Relaxed structures: Pnnm Pd2B(010) on Fm-3m TaN(100)

2 cells of Pd2B(010) on 3 of TaN(100), with [001] along [011]; the film is strained by −1.0% and −1.1% in the plane and +1.7% along its normal. The learned potential PET-MAD placed the film on the substrate, for up to three pairs of terminations. DFT then relaxed up to 6 Å on each side of the interface, with the rest of the substrate held and the rest of the film rigid, and the same atoms of each slab alone.

The interface (10 B, 18 N, 20 Pd and 18 Ta atoms), relaxed in r2SCAN+rVV10:
66
Lattice="3.1032 0 0 0 9.3095 0 0 0 38.4" pbc="T T F"
N 2.826 3.003 6.542
N 2.826 6.106 6.542
N 2.826 9.209 6.542
Ta 1.272 1.448 6.904
Ta 1.272 4.551 6.904
Ta 1.272 7.654 6.904
Ta 2.865 3.025 8.829
Ta 2.865 6.128 8.829
Ta 2.865 9.231 8.829
N 1.314 1.476 9.08
N 1.314 4.58 9.08
N 1.314 7.683 9.08
N 2.802 3.011 11.084
N 2.802 6.114 11.084
N 2.802 9.217 11.084
Ta 1.259 1.462 11.295
Ta 1.259 4.565 11.295
Ta 1.259 7.668 11.295
Ta 0.014 0.144 13.277
Ta 0.018 3.212 13.267
Ta 0.01 6.361 13.253
N 1.561 4.785 13.487
N 1.555 1.668 13.624
N 1.553 7.901 13.583
N 3.057 3.199 15.546
N 3.042 6.235 15.506
N 3.045 0.078 15.616
Ta 1.502 4.713 15.699
Ta 1.474 7.781 15.801
Ta 1.503 1.658 15.858
Ta 0.002 6.364 17.747
Ta 0.146 0.095 17.824
Ta 3.094 3.158 17.811
N 1.559 4.764 17.805
N 1.633 7.905 18.059
N 1.626 1.569 18.179
Pd 1.451 2.562 20.176
Pd 1.342 7.213 20.225
B 2.997 3.792 20.793
B 2.925 8.444 20.901
Pd 1.433 4.897 21.624
Pd 1.379 0.253 21.688
Pd 2.971 2.585 22.615
Pd 2.95 7.215 22.644
B 1.416 1.454 23.47
B 1.407 6.055 23.456
Pd 2.963 0.292 24.275
Pd 2.961 4.913 24.266
Pd 1.413 2.598 25.244
Pd 1.41 7.261 25.215
B 2.963 3.748 26.044
B 2.963 8.403 26.044
Pd 1.413 0.249 26.862
Pd 1.413 4.904 26.862
Pd 2.963 2.572 27.827
Pd 2.963 7.227 27.827
B 1.41 1.428 28.653
B 1.41 6.083 28.653
Pd 2.963 0.245 29.414
Pd 2.963 4.9 29.414
Pd 1.411 2.567 30.47
Pd 1.411 7.222 30.47
B 2.962 3.734 31.257
B 2.962 8.389 31.257
Pd 1.41 0.235 31.896
Pd 1.41 4.89 31.896

The strained slab of Pnnm Pd2B(010) alone (10 B and 20 Pd atoms), relaxed in r2SCAN+rVV10:
30
Lattice="3.1032 0 0 0 9.3095 0 0 0 25.6" pbc="T T F"
Pd 1.34 2.604 6.998
Pd 1.34 7.259 6.998
B 2.891 3.797 7.602
B 2.891 8.451 7.602
Pd 1.34 0.281 8.408
Pd 1.34 4.935 8.408
Pd 2.892 2.606 9.416
Pd 2.892 7.261 9.416
B 1.34 1.445 10.212
B 1.34 6.1 10.212
Pd 2.892 0.281 11.009
Pd 2.892 4.936 11.009
Pd 1.34 2.614 11.986
Pd 1.34 7.268 11.986
B 2.892 3.768 12.791
B 2.892 8.423 12.791
Pd 1.341 0.269 13.608
Pd 1.341 4.923 13.608
Pd 2.892 2.592 14.573
Pd 2.892 7.247 14.573
B 1.339 1.448 15.399
B 1.339 6.102 15.399
Pd 2.891 0.265 16.16
Pd 2.891 4.919 16.16
Pd 1.34 2.587 17.216
Pd 1.34 7.242 17.216
B 2.891 3.754 18.003
B 2.891 8.409 18.003
Pd 1.339 0.255 18.643
Pd 1.339 4.91 18.643
